Relaxed crystal structures

La2PbBi (Cmcm), relaxed in r2SCAN+rVV10:
{"group": "Cmcm", "cell": {"a": 4.75, "b": 25.472, "c": 4.613}, "sites": [["La", "4c", 0, 0.0623, 0.25], ["La", "4c", 0, 0.3159, 0.25], ["Pb", "4c", 0, 0.4535, 0.25], ["Bi", "4c", 0, 0.1879, 0.25]]}

La2BiN (R-3m), relaxed in r2SCAN+rVV10:
{"group": "R-3m", "cell": {"a": 3.784, "c": 24.412}, "sites": [["La", "6c", 0, 0, 0.2758], ["N", "3a", 0, 0, 0], ["Bi", "3b", 0, 0, 0.5]]}

La2BiN (P4/nmm), relaxed in r2SCAN+rVV10:
{"group": "P4/nmm", "origin": 2, "cell": {"a": 4.81, "c": 9.498}, "sites": [["La", "2a", 0.75, 0.25, 0], ["La", "2c", 0.25, 0.25, 0.3269], ["Bi", "2c", 0.25, 0.25, 0.6995], ["N", "2c", 0.25, 0.25, 0.0884]]}

Ba2BiO (I4/mcm), relaxed in r2SCAN+rVV10:
{"group": "I4/mcm", "cell": {"a": 8.811, "c": 6.745}, "sites": [["Ba", "8h", 0.1499, 0.6499, 0], ["Bi", "4a", 0, 0, 0.25], ["O", "4b", 0, 0.5, 0.25]]}

Ba2CBi (I-42d), relaxed in r2SCAN+rVV10:
{"group": "I-42d", "cell": {"a": 10.217, "c": 10.475}, "sites": [["Ba", "16e", 0.9306, 0.1879, 0.302], ["Bi", "8d", 0.6249, 0.25, 0.125], ["C", "8c", 0, 0, 0.0604]]}

Eu2BiO (I4/mcm), relaxed in r2SCAN+rVV10:
{"group": "I4/mcm", "cell": {"a": 8.051, "c": 6.45}, "sites": [["Eu", "8h", 0.1488, 0.6488, 0], ["Bi", "4a", 0, 0, 0.25], ["O", "4b", 0, 0.5, 0.25]]}

Ba2CBi (Pbam), relaxed in r2SCAN+rVV10:
{"group": "Pbam", "cell": {"a": 8.844, "b": 13.635, "c": 5.083}, "sites": [["Ba", "4h", 0.2499, 0.0546, 0.5], ["Ba", "4g", 0.3726, 0.2993, 0], ["Bi", "4h", 0.094, 0.3121, 0.5], ["C", "4g", 0.9335, -0.0166, 0]]}

Ba2CBi (C2), relaxed in r2SCAN+rVV10:
{"group": "I2", "cell": {"a": 10.232, "b": 10.213, "c": 10.475, "beta": 88.87}, "sites": [["Ba", "4c", 0.6827, 0.1879, 0.9232], ["Ba", "4c", 0.8218, 0.8118, 0.9306], ["Ba", "4c", 0.9367, 0.0689, 0.3219], ["Ba", "4c", 0.5607, 0.9308, 0.3237], ["Bi", "4c", 0.374, 0.2494, 0.7544], ["Bi", "2b", 0, 0.3734, 0.5], ["Bi", "2a", 0, 0.124, 0], ["C", "4c", 0.7622, -0.0112, 0.6847], ["C", "4c", 0.7329, 1.0008, 0.5685]]}

Sr2CBi (I-42d), relaxed in r2SCAN+rVV10:
{"group": "I-42d", "cell": {"a": 9.696, "c": 10.036}, "sites": [["Sr", "16e", 0.9305, 0.1868, 0.3024], ["Bi", "8d", 0.6303, 0.25, 0.125], ["C", "8c", 0, 0, 0.063]]}

Al2BiSb (I-42d), relaxed in r2SCAN:
{"group": "I-42d", "cell": {"a": 6.28, "c": 12.492}, "sites": [["Al", "8d", 0.2408, 0.25, 0.125], ["Sb", "4a", 0, 0, 0], ["Bi", "4b", 0, 0, 0.5]]}

Al2BiSb (Pmc21), relaxed in r2SCAN:
{"group": "Pmc2_1", "cell": {"a": 4.415, "b": 7.658, "c": 7.284}, "sites": [["Al", "2a", 0, 0.338, 0.007], ["Al", "2b", 0.5, 0.8276, 0.9974], ["Sb", "2a", 0, 0.3353, 0.3763], ["Bi", "2b", 0.5, 0.8328, 0.3757]]}

Al2BiSb (P-4m2), relaxed in r2SCAN:
{"group": "P-4m2", "cell": {"a": 4.43, "c": 6.273}, "sites": [["Al", "2g", 0, 0.5, 0.2433], ["Sb", "1a", 0, 0, 0], ["Bi", "1c", 0.5, 0.5, 0.5]]}

MgNi2Bi (Fm-3m), relaxed in r2SCAN:
{"group": "Fm-3m", "cell": {"a": 6.294}, "sites": [["Ni", "8c", 0.25, 0.25, 0.25], ["Mg", "4b", 0.5, 0.5, 0.5], ["Bi", "4a", 0, 0, 0]]}

Ba2CBi (Cc), relaxed in r2SCAN+rVV10:
{"group": "Cc", "cell": {"a": 10.2, "b": 14.552, "c": 8.915, "beta": 124.18}, "sites": [["Ba", "4a", 0, 0.0079, 0], ["Ba", "4a", 0.0837, 0.4294, 0.8722], ["Ba", "4a", 0.1305, 0.2556, 0.2241], ["Ba", "4a", 0.3241, 0.1842, 0.886], ["C", "4a", 0.4032, 0.337, 0.1827], ["C", "4a", 0.498, 0.2878, 0.3183], ["Bi", "4a", 0.2585, 0.3717, 0.6192], ["Bi", "4a", 0.316, 0.0631, 0.4924]]}

Ba2CBi (P1), relaxed in r2SCAN+rVV10:
{"group": "P1", "cell": {"a": 10.375, "b": 10.262, "c": 10.324, "alpha": 90.14, "beta": 90.12, "gamma": 90.53}, "sites": [["Ba", "1a", 0.069, 0.069, 0.069], ["Ba", "1a", 0.4176, 0.9274, 0.5552], ["Ba", "1a", 0.9143, 0.5551, 0.4316], ["Ba", "1a", 0.5419, 0.4204, 0.9261], ["Ba", "1a", 0.301, 0.3094, 0.3084], ["Ba", "1a", 0.1717, 0.6778, 0.8179], ["Ba", "1a", 0.817, 0.1938, 0.6757], ["Ba", "1a", 0.6773, 0.8197, 0.1703], ["Ba", "1a", 0.563, 0.5724, 0.567], ["Ba", "1a", 0.9418, 0.4213, 0.0502], ["Ba", "1a", 0.4224, 0.0641, 0.9419], ["Ba", "1a", 0.0605, 0.9463, 0.4202], ["Ba", "1a", 0.8195, 0.8045, 0.8115], ["Ba", "1a", 0.6888, 0.1763, 0.3206], ["Ba", "1a", 0.3243, 0.7003, 0.1798], ["Ba", "1a", 0.1773, 0.3314, 0.6977], ["Bi", "1a", 0.1188, 0.0073, 0.7449], ["Bi", "1a", 0.6146, 0.4911, 0.2413], ["Bi", "1a", 0.7459, 0.8763, 0.4948], ["Bi", "1a", 0.7489, 0.1271, -0.0049], ["Bi", "1a", 0.2339, 0.6203, 0.4902], ["Bi", "1a", 0.493, 0.7467, 0.8696], ["Bi", "1a", 0.0001, 0.7428, 0.1217], ["Bi", "1a", 0.4883, 0.2473, 0.6191], ["C", "1a", 0.4216, -0.0171, 0.2357], ["C", "1a", 0.3067, 0.0162, 0.2575], ["C", "1a", 0.9314, 0.4867, 0.765], ["C", "1a", 0.8224, 0.5072, 0.7147], ["C", "1a", 0.2337, 0.42, -0.0264], ["C", "1a", 0.2566, 0.3073, 0.0161], ["C", "1a", -0.0291, 0.258, 0.4192], ["C", "1a", 0.0105, 0.2546, 0.3036]]}

Eu2CBi (Cc), relaxed in r2SCAN+rVV10:
{"group": "Cc", "cell": {"a": 9.344, "b": 13.6, "c": 8.211, "beta": 124.99}, "sites": [["Eu", "4a", 0, 0.0205, 0], ["Eu", "4a", 0.0939, 0.4258, 0.8933], ["Eu", "4a", 0.1349, 0.2565, 0.2333], ["Eu", "4a", 0.318, 0.1864, 0.9084], ["C", "4a", 0.3919, 0.3388, 0.1933], ["C", "4a", 0.4961, 0.2797, 0.3343], ["Bi", "4a", 0.2606, 0.3695, 0.6353], ["Bi", "4a", 0.3196, 0.0628, 0.5079]]}

Ba2CBi (Cc), relaxed in r2SCAN:
{"group": "Cc", "cell": {"a": 10.306, "b": 14.671, "c": 8.997, "beta": 124.23}, "sites": [["Ba", "4a", 0, 0.0124, 0], ["Ba", "4a", 0.082, 0.4293, 0.8797], ["Ba", "4a", 0.1293, 0.2558, 0.2347], ["Ba", "4a", 0.3204, 0.1847, 0.8909], ["C", "4a", 0.3939, 0.3319, 0.1912], ["C", "4a", 0.4988, 0.2895, 0.3297], ["Bi", "4a", 0.2578, 0.373, 0.628], ["Bi", "4a", 0.3143, 0.0626, 0.4979]]}

Al2BiSb (R3m), relaxed in r2SCAN+rVV10:
{"group": "R3m", "cell": {"a": 4.417, "c": 21.635}, "sites": [["Al", "3a", 0, 0, 0.123], ["Al", "3a", 0, 0, 0.6267], ["Sb", "3a", 0, 0, -0.0004], ["Bi", "3a", 0, 0, 0.5001]]}
